Relaxed structures from a DFT study of the gas-phase reaction HCl + SiH(NH2)3 → H2 + SiCl(NH2)3; second reactant: a molecular model of a hydride on nitride, surface modeled: silicon nitride

They can include metastable forms and fragments. Learned potentials proposed many of the starting structures.

A free molecule (1 Cl, 6 H, 3 N and 1 Si atoms, singlet), relaxed in ωB97X-D3(BJ):
11
pbc="F F F"
N 1.451 0.736 0.305
H 2.211 0.083 0.2
H 1.73 1.686 0.122
Si -0.167 0.241 0.079
N -0.389 -1.086 1.117
H 0.013 -1.079 2.041
H -1.234 -1.633 1.068
N -0.788 -0.251 -1.434
H -1.125 0.426 -2.098
H -0.465 -1.097 -1.875
Cl -1.236 1.973 0.474

The reactants' complex (1 Cl, 8 H, 3 N and 1 Si atoms, singlet), relaxed in ωB97X-D3(BJ):
13
pbc="F F F"
Cl 3.065 -1.454 -0.107
H 2.03 -0.793 -0.651
N 0.575 -0.057 -1.22
H 0.142 -0.841 -1.696
H 0.818 0.65 -1.904
Si -0.247 0.52 0.221
H 0.492 1.768 0.55
N -0.17 -0.826 1.265
H -0.691 -0.827 2.127
H 0.681 -1.366 1.333
N -1.889 0.981 0.136
H -2.637 0.318 0.014
H -2.169 1.927 -0.067
